Relaxed structures: amorphous Hf45Al26Zr22Ti7 oxide

A learned potential made each cell by melting and quenching, and DFT then relaxed it at 0 K.

A cell of the glass, with its volume free (Al10Hf16O67Ti2Zr8), relaxed in r2SCAN+rVV10:
103
Lattice="10.7499 0 0 0 10.7499 0 0 0 10.7499" pbc="T T T"
Al 6.631 5.252 0.129
O 6.125 6.973 0.11
Hf 4.533 8.411 0.108
Zr 7.966 8.113 0.189
O 2.419 9.092 0.239
O 0.993 1.496 0.507
Hf 0.925 7.718 0.501
O 2.488 6.22 0.581
O 3.633 2.309 0.922
Zr 9.607 1.257 1.012
O 5.464 4.181 0.964
O 4.407 10.43 1.023
O 8.104 5.113 1.053
O 10.26 6.322 1.069
O 8.043 10.587 1.291
Zr 1.903 3.27 1.377
Al 6.155 0.21 1.455
O 4.347 7.592 2.023
Al 8.963 6.094 2.209
O 8.348 7.809 2.273
O 10.316 10.649 2.357
O 6.64 1.804 2.478
O 1.109 4.887 2.536
Hf 2.838 6.2 2.549
O 1.324 7.746 2.533
O 9.467 2.471 2.555
O 3.447 4.333 2.64
Hf 5.049 3.123 2.687
O 6.255 9.73 2.912
O 1.317 2.28 3.144
Hf 8.408 9.694 3.249
Al 4.913 8.642 3.316
O 4.123 1.669 3.636
O 9.091 5.092 3.597
Zr 7.977 2.801 3.92
O 3.416 9.39 3.853
Hf 0.04 0.953 3.987
O 6.225 3.986 4.108
Hf 0.912 4.001 4.304
O 10.068 9.098 4.258
O 8.739 0.786 4.365
Hf 1.534 8.537 4.367
O 2.752 6.72 4.476
O 5.376 7.72 4.789
Hf 3.457 0.417 4.867
O 1.469 10.605 4.851
O 10.386 2.626 5.161
Al 9.02 5.549 5.247
O 2.489 3.75 5.307
O 7.696 9.538 5.418
O 6.977 2.04 5.665
Al 4.058 6.758 5.71
O 8.363 4.033 5.828
O 10.692 5.12 5.806
O 8.508 7.091 5.775
O 0.517 7.709 5.843
Al 9.601 8.583 5.925
Al 6.077 8.948 5.9
O 5.019 10.387 5.948
O 4.488 5.095 6.225
Hf 6.234 3.987 6.31
Hf 8.27 0.734 6.466
O 3.24 1.45 6.602
O 3.346 8.098 6.568
Al 10.031 3.561 6.787
O 9.835 10.188 6.824
Hf 3.079 3.586 7.164
O 6.91 5.484 7.299
Zr 0.457 6.482 7.494
O 6.181 8.265 7.469
O 9.412 2.069 7.59
O 5.15 2.813 7.624
O 1.08 3.068 7.591
O 2.228 5.524 7.669
O 9.663 7.872 7.734
Zr 4.716 0.677 7.754
Hf 7.711 7.129 7.817
O 6.857 0.453 7.962
O 9.886 4.862 8.142
Al 3.052 8.459 8.214
O 1.299 8.465 8.381
Hf 10.395 9.6 8.762
O 1.089 0.327 9.035
O 3.951 9.831 8.955
Hf 0.21 2.139 9.128
O 8.163 9.155 9.127
O 3.689 1.583 9.272
O 3.669 4.227 9.273
O 3.655 7.218 9.35
O 6.668 4.131 9.54
Ti 2.544 5.586 9.561
O 0.656 6.381 9.603
Ti 7.46 0.051 9.667
O 9.287 0.58 9.718
O 8.356 6.544 9.692
Hf 5.155 3.003 10.041
Zr 9.778 5.013 10.238
O 1.181 3.979 10.304
O 9.596 2.993 10.486
Zr 2.806 0.38 10.639
O 6.296 1.269 10.553
O 10.119 8.819 10.673
O 6.356 9.448 10.726

A cell of the glass, with its volume free (Al8Hf16O66Ti3Zr8), relaxed in r2SCAN+rVV10:
101
Lattice="10.4502 0 0 0 10.4502 0 0 0 10.4502" pbc="T T T"
Hf 7.736 8.24 0.116
Hf 8.589 5.233 0.273
Al 5.036 6.518 0.534
O 8.015 1.67 0.607
Hf 2.01 1.145 0.663
Hf 6.365 2.798 0.721
O 2.898 9.748 0.66
O 0.048 5.028 0.907
O 4.963 8.238 0.856
O 0.289 8.048 1.119
O 2.546 4.896 1.212
Al 1.303 6.502 1.294
O 0.37 2.147 1.643
Al 1.116 3.753 1.601
O 8.223 6.692 1.728
O 7.493 4.206 1.822
O 7.9 9.15 1.863
O 3.03 2.394 2.048
O 5.098 5.547 1.987
O 2.611 7.174 2.385
Hf 3.633 8.878 2.353
O 10.221 10.184 2.525
O 5.462 2.662 2.598
O 5.097 10.265 2.785
Ti 9.711 1.37 2.912
Hf 3.673 4.248 2.898
Zr 9.73 8.21 2.901
O 2.395 0.009 3.083
Hf 6.882 5.799 3.08
O 0.379 6.452 3.142
O 7.859 0.988 3.36
O 1.364 4.135 3.362
Hf 6.883 9.644 3.483
Zr 3.944 1.301 3.685
O 9.08 3.244 3.707
O 6.436 7.601 3.736
Hf 7.11 2.772 4.034
Hf 2.183 6.908 4.432
O 3.769 8.337 4.35
O 8.567 8.893 4.45
O 6.049 4.469 4.46
Hf 10.238 4.774 4.534
O 3.546 5.461 4.518
O 8.439 5.961 4.513
O 0.193 1.188 4.591
O 3.49 3.006 4.569
O 0.827 8.618 4.554
Al 1.416 10.302 4.656
O 5.666 1.552 5.009
O 2.999 0.24 5.523
O 6.26 9.528 5.546
Hf 7.652 7.495 5.642
O 0.73 6.148 5.702
O 7.81 2.317 5.967
Zr 4.344 4.113 6.073
Hf 4.403 8.701 6.27
O 9.837 3.756 6.399
O 5.789 7.205 6.386
O 2.504 7.795 6.439
Al 0.6 8.177 6.416
Ti 6.493 0.77 6.525
Zr 9.738 1.365 6.492
O 0.672 10.066 6.64
O 9.286 7.848 6.726
O 8.147 0.139 7.143
O 1.128 2.089 7.22
O 5.999 4.284 7.229
O 3.846 5.665 7.217
O 3.815 2.572 7.375
O 7.785 5.982 7.421
Zr 2.487 0.628 7.526
O 4.768 10.414 7.491
Hf 7.936 3.75 7.648
Al 9.43 6.593 8.034
O 6.485 1.923 8.075
Hf 5.706 6.117 8.11
O 0.679 7.425 8.115
O 9.186 2.18 8.426
Ti 2.661 6.877 8.38
O 4.468 7.879 8.351
Zr 0.606 3.538 8.487
O 2.526 9.252 8.546
O 1.972 4.984 8.642
O 9.55 4.851 8.715
Al 4.787 2.082 8.829
O 6.591 9.331 9.346
Hf 7.817 0.668 9.356
O 3.373 1.079 9.409
Zr 4.479 9.635 9.611
O 0.832 0.44 9.701
O 7.348 3.954 9.658
O 4.144 5.822 9.665
O 9.087 7.014 9.718
Zr 0.687 8.872 9.738
O 9.091 9.565 9.749
Al 3.108 4.366 9.984
O 4.622 3.374 10.069
O 6.576 6.501 10.062
O 2.054 7.175 10.145
O 5.709 1.023 10.166
O 1.745 3.054 10.193

A cell of the glass, with its volume free (Al10Hf16O67Ti2Zr8), relaxed in r2SCAN+rVV10:
103
Lattice="10.6219 0 0 0 10.6219 0 0 0 10.6219" pbc="T T T"
O 10.354 0.576 0.014
O 1.927 9.281 0.044
Hf 3.497 5.32 0.151
Hf 7.417 4.864 0.388
Hf 5.628 7.644 0.524
O 8.544 9.549 0.636
O 3.591 3.313 0.703
O 1.6 6.106 0.915
O 4.366 9.138 0.986
O 8.374 3.058 1.169
O 0.726 3.175 1.213
O 5.642 1.508 1.311
Hf 8.863 7.812 1.432
O 0.308 8.146 1.422
Al 4.333 0.212 1.546
Zr 0.877 10.244 1.498
O 9.149 5.665 1.588
O 2.537 0.915 1.825
O 4.124 6.542 1.779
Al 2.392 2.787 2.022
O 6.276 4.429 2.17
O 6.813 7.664 2.202
Hf 0.271 4.935 2.277
Hf 6.907 2.519 2.491
Zr 2.265 7.346 2.623
O 2.389 4.583 2.822
O 2.069 9.246 2.968
O 10.569 0.275 3.113
O 4.509 10.52 3.325
Hf 4.94 5.519 3.396
O 9.005 8.127 3.464
O 0.697 6.5 3.627
O 8.46 1.946 3.772
O 2.401 2.318 3.812
O 7.373 10.094 3.804
O 0.098 3.799 3.902
O 5.699 2.1 3.973
Ti 7.141 8.193 4.066
Zr 2.639 0.301 4.159
O 3.557 6.943 4.178
Hf 9.213 0.125 4.473
O 4.273 4.121 4.603
O 6.192 6.481 4.552
O 7.173 4.065 4.785
Hf 2.068 3.96 4.908
Hf 5.815 0.358 5
Zr 9.104 3.373 5.15
O 9.149 5.481 5.179
Zr 10.044 7.261 5.192
Al 5.695 3.281 5.335
O 5.548 8.886 5.282
Al 3.984 8.074 5.438
O 2.693 9.233 5.504
O 1.108 0.636 5.626
O 3.976 0.833 5.644
O 7.947 7.733 5.667
O 10.035 9.286 5.689
O 9.356 1.458 6.185
Zr 7.351 5.781 6.256
O 6.231 1.939 6.407
O 0.329 3.7 6.41
O 2.798 5.14 6.425
O 1.073 7.296 6.394
O 7.299 10.32 6.403
O 2.718 2.688 6.772
Zr 1.158 9.427 6.809
O 5.57 4.338 6.908
O 4.273 7.555 7.088
O 8.289 3.982 7.167
Hf 0.815 1.769 7.277
Al 3.782 1.131 7.381
Al 8.585 0.288 7.457
Al 3.854 3.942 7.469
Hf 6.159 8.837 7.459
O 9.235 6.468 7.557
Hf 2.616 6.596 7.814
O 4.731 10.274 7.816
O 6.848 6.946 7.884
O 2.248 0.447 8.022
Hf 6.815 2.857 8.117
Hf 10.175 4.77 8.099
O 10.27 10.589 8.088
O 1.952 8.5 8.437
O 4.601 2.414 8.458
O 8.095 9.276 8.503
O 8.134 1.473 8.745
O 3.4 4.881 8.85
Al 8.4 7.473 8.785
O 0.331 2.941 8.893
O 0.922 6 8.962
O 5.558 8.628 9.425
Hf 3.658 9.493 9.494
O 10.016 8.12 9.636
O 8.938 4.364 9.675
Al 9.401 9.89 9.717
O 3.267 7.208 9.883
O 6.305 3.326 10.03
Ti 1.132 7.62 10.21
O 4.019 0.659 10.338
Al 4.804 2.268 10.382
O 7.726 6.947 10.429
Zr 9.859 2.519 10.534
O 5.521 5.692 10.576

A cell of the glass, with its volume free (Al8Hf16O64Ti3Zr7), relaxed in r2SCAN+rVV10:
98
Lattice="10.506 0 0 0 10.506 0 0 0 10.506" pbc="T T T"
Hf 3.574 9.673 0.145
Hf 2.189 6.035 0.228
O 6.116 3.528 0.303
O 3.788 7.549 0.483
O 8.985 9.279 0.794
O 1.651 10.185 0.766
O 8.439 1.079 0.969
O 3.663 3.598 1.121
O 4.225 0.966 1.152
Al 10.234 3.446 1.291
O 0.864 7.685 1.265
O 0.735 4.908 1.428
O 8.515 3.676 1.611
O 6.468 9.925 1.647
O 8.798 6.67 1.762
Al 5.289 3.975 1.909
O 5.749 5.777 1.864
O 0.89 2.489 2.188
O 2.863 6.013 2.231
O 3.703 9.242 2.409
Hf 4.421 7.245 2.466
Ti 1.469 9.445 2.564
Hf 8.289 10.204 2.638
O 10.459 10.421 2.582
O 6.114 2.394 2.65
Al 7.306 6.295 2.699
Zr 2.362 3.984 2.816
Zr 0.185 6.448 2.754
Hf 5.115 0.469 2.868
Hf 7.901 3.117 3.479
O 6.386 7.62 3.527
O 8.825 1.351 3.579
O 4.356 4.078 3.568
O 0.798 8.138 3.801
O 7.017 4.947 3.9
O 2.021 0.117 4
Hf 0.342 1.559 4.002
O 6.69 0.071 4.092
O 9.817 3.516 4.137
O 1.316 5.276 4.077
O 8.601 8.961 4.188
O 2.026 2.767 4.446
O 9.406 6.213 4.353
O 4.125 6.743 4.558
O 4.546 1.399 4.764
Zr 5.242 5.149 5.094
O 4.668 9.393 5.114
Hf 9.874 7.928 5.348
Hf 6.73 8.777 5.276
Al 3.124 10.32 5.393
Al 3.375 2.524 5.501
O 7.352 2.69 5.468
Hf 10.45 4.81 5.524
Ti 6.28 1.24 5.881
O 10.204 1.502 5.924
Al 3.918 7.83 5.971
O 3.814 4.071 6.18
O 2.515 8.883 6.203
O 8.089 7.628 6.332
O 2.793 1.171 6.528
O 7.451 10.417 6.534
O 0.416 6.659 6.593
O 0.04 9.298 6.644
O 6.364 5.016 6.788
O 5.522 7.762 6.842
O 8.867 4.598 6.908
O 0.978 3.935 7.048
Al 7.246 3.505 7.105
O 3.202 6.669 7.229
Zr 9.55 0.331 7.313
O 5.867 2.193 7.298
Hf 1.382 8.174 7.838
Hf 2.699 4.736 7.866
Zr 7.691 6.412 7.964
Al 2.396 1.432 8.214
O 0.696 1.127 8.575
O 3.292 2.951 8.593
O 8.025 3.165 8.695
Zr 10.068 4.032 8.652
Zr 4.65 7.33 8.861
O 2.958 8.736 8.913
O 8.651 0.493 9.116
O 6.241 6.256 9.211
O 8.07 8.166 9.163
O 0.072 9.203 9.229
O 3.501 0.678 9.313
O 9.195 5.766 9.306
O 3.666 5.567 9.449
O 0.994 6.924 9.384
O 1.351 4.508 9.482
O 5.435 9.099 9.726
O 6.316 1.258 9.916
Hf 4.516 2.31 10.149
Hf 7.222 9.885 10.163
O 9.98 2.654 10.257
Hf 9.704 7.593 10.301
Hf 10.3 0.39 10.437
Ti 7.659 2.494 10.444

A cell of the glass, with its volume free (Al10Hf16O67Ti2Zr8), relaxed in r2SCAN+rVV10:
103
Lattice="10.627 0 0 0 10.627 0 0 0 10.627" pbc="T T T"
O 4.036 5.302 0.062
O 0.152 1.445 0.291
Hf 9.439 10.471 0.542
O 2.573 2.453 0.575
O 7.592 0.736 0.718
O 8.78 8.509 0.814
O 2.804 10.123 0.77
Hf 0.557 3.327 0.872
Hf 4.664 9.182 0.96
Al 7.664 3.573 1.227
O 2.222 7.477 1.23
O 0.4 9.522 1.547
Ti 4.321 2.321 1.614
Zr 7.076 7.311 1.569
O 7.589 5.272 1.668
Al 4.25 5.557 1.802
O 5.145 7.024 1.923
O 4.909 0.633 2.011
O 9.268 3.408 2.002
O 6.476 9.282 2.026
O 10.314 6.416 2.088
O 6.516 2.551 2.163
Al 2.066 9.201 2.209
O 4.791 4.079 2.495
O 2.651 5.312 2.528
Al 1.389 6.495 2.553
O 9.122 0.225 2.659
Hf 7.033 0.567 2.669
Hf 9.883 8.379 2.718
O 0.939 3.096 2.858
O 3.775 9.13 2.852
O 8.221 7.323 3.21
O 3.458 2.182 3.326
Hf 8.92 5.378 3.325
O 1.308 8.012 3.543
O 1.872 10.564 3.502
Hf 9.84 2.155 3.717
Hf 3.869 0.157 4.03
Zr 5.992 3.339 4.118
Zr 2.512 3.965 4.087
O 7.863 1.935 4.17
O 7.088 4.991 4.262
O 0.79 5.672 4.256
O 5.698 1.073 4.52
O 9.507 3.923 4.676
O 9.857 8.946 4.686
O 0.237 1.365 5.189
Zr 0.902 10.033 5.155
O 4.297 3.732 5.286
O 3.123 5.96 5.265
Al 1.662 6.895 5.34
O 9.059 6.354 5.434
O 7.118 8.609 5.382
O 4.467 9.413 5.514
O 1.333 3.656 5.695
Al 10.55 4.935 5.772
Al 8.712 8.16 5.837
O 2.882 0.666 5.933
Al 5.613 8.124 5.975
O 6.8 3.333 6.129
O 8.531 0.191 6.172
Hf 6.974 1.337 6.18
O 1.822 8.454 6.18
Al 4.244 5.167 6.32
O 5.651 6.268 6.26
Hf 7.572 5.281 6.408
O 0.757 6.219 6.789
Zr 1.449 2.039 6.983
O 0.744 10.531 7.157
O 9.533 4.541 7.309
O 9.548 8.688 7.379
Hf 3.98 10.211 7.42
O 5.595 0.769 7.602
O 7.53 7.103 7.667
O 5.063 8.383 7.666
Hf 9.472 0.282 7.87
O 7.88 1.801 8.106
O 10.425 2.054 8.127
O 1.874 3.798 8.146
O 4.32 5.013 8.092
Zr 0.979 8.376 8.101
O 7.184 4.695 8.357
O 2.855 1.485 8.569
Ti 8.537 3.522 8.744
Hf 0.53 5.288 8.729
Zr 5.565 6.686 8.695
O 2.574 9.532 8.735
O 2.05 6.795 8.893
Hf 8.521 8.03 9.18
O 10.204 7.035 9.265
O 8.204 10.098 9.305
Zr 3.356 3.668 9.52
O 0.111 9.903 9.52
Hf 6.463 1.175 9.634
O 9.884 4.127 9.943
Hf 1.842 0.427 10.002
O 5.279 10.301 10.041
O 6.96 7.118 10.14
O 4.357 7.733 10.093
O 4.956 2.487 10.334
O 7.554 2.988 10.251
Al 2.899 6.754 10.402
O 1.617 4.784 10.492

A cell of the glass, with its volume free (Al8Hf15O64Ti3Zr8), relaxed in r2SCAN+rVV10:
98
Lattice="10.5674 0 0 0 10.5674 0 0 0 10.5674" pbc="T T T"
O 9.974 2.851 0.111
O 8.934 0.531 0.368
Hf 4.824 1.663 0.507
O 0.914 0.79 0.705
O 2.012 3.612 0.65
O 3.31 6.229 0.713
O 1.732 8.572 0.745
O 6.764 1.383 0.823
O 8.007 4.359 0.843
Al 6.573 5.411 0.964
O 9.722 8.259 0.964
O 4.038 10.331 1.005
Hf 8.306 2.451 1.438
O 7.665 6.752 1.433
Ti 7.295 8.606 1.513
Zr 9.604 6.05 1.579
Hf 3.558 4.42 1.807
Al 2.327 7.267 1.859
Hf 10.076 9.989 1.885
Hf 0.864 2.556 1.958
O 4.192 2.443 2.257
O 5.543 4.878 2.299
O 5.773 8.557 2.389
O 10.285 4.287 2.489
O 0.758 6.628 2.504
Al 4.373 9.557 2.571
O 8.233 9.753 2.559
O 9.645 1.642 2.774
O 3.19 8.336 3.032
O 1.614 1.053 3.219
O 7.391 2.967 3.211
O 2.99 5.815 3.227
O 2.164 3.541 3.254
O 4.378 0.207 3.772
O 0.159 9.489 3.771
Hf 3.457 1.844 4.084
Hf 1.014 5.144 4.055
O 7.089 6.331 4.107
Hf 6.278 4.541 4.195
Al 0.788 0.406 4.677
Hf 8.719 2.464 4.656
Zr 3.727 7.129 4.666
O 9.77 6.299 4.816
O 10.435 3.504 4.969
O 1.608 6.934 5.048
O 4.819 3.017 5.078
Al 7.051 7.639 5.254
Hf 10.563 8.129 5.33
O 5.393 8.269 5.335
O 7.893 4.144 5.446
O 4.834 5.518 5.354
O 9.789 0.871 5.513
O 8.49 8.76 5.491
O 1.882 1.696 5.621
O 7.292 1.504 5.91
O 2.098 4.599 5.966
O 1.343 9.835 6.018
Al 8.726 5.554 6.097
O 4.096 0.379 6.412
O 3.293 7.542 6.611
Hf 8.246 10.452 6.597
Ti 4.436 4.251 6.734
O 7.454 6.696 6.728
Zr 0.753 3.169 6.782
Ti 2.328 0.415 7.094
Hf 5.591 1.624 7.173
O 10.059 5.089 7.175
Hf 4.608 8.993 7.158
O 6.412 9.961 7.185
O 5.958 3.649 7.329
Zr 1.757 6.255 7.32
O 0.289 7.682 7.305
O 3.672 2.644 7.51
O 9.656 2.655 8.034
O 1.332 1.589 8.174
O 3.739 5.215 8.289
O 3.09 9.822 8.402
O 8.538 0.318 8.521
O 1.265 4.319 8.525
O 5.05 7.762 8.624
Zr 7.101 7.052 8.799
O 7.878 5.232 8.882
O 8.835 7.928 8.969
O 5.905 1.164 9.102
Zr 9.593 4.41 9.147
O 2.177 7.107 9.092
O 0.549 9.886 9.246
Zr 2.911 3.41 9.327
Hf 10.2 1.166 9.415
Al 4.019 6.546 9.598
Zr 0.169 7.934 9.56
Al 7.332 0.258 9.93
O 3.198 1.485 9.915
O 5.736 6.13 10.206
O 10.375 5.919 10.349
Hf 2.387 10.199 10.324
O 6.894 9.185 10.39
O 4.544 3.651 10.565
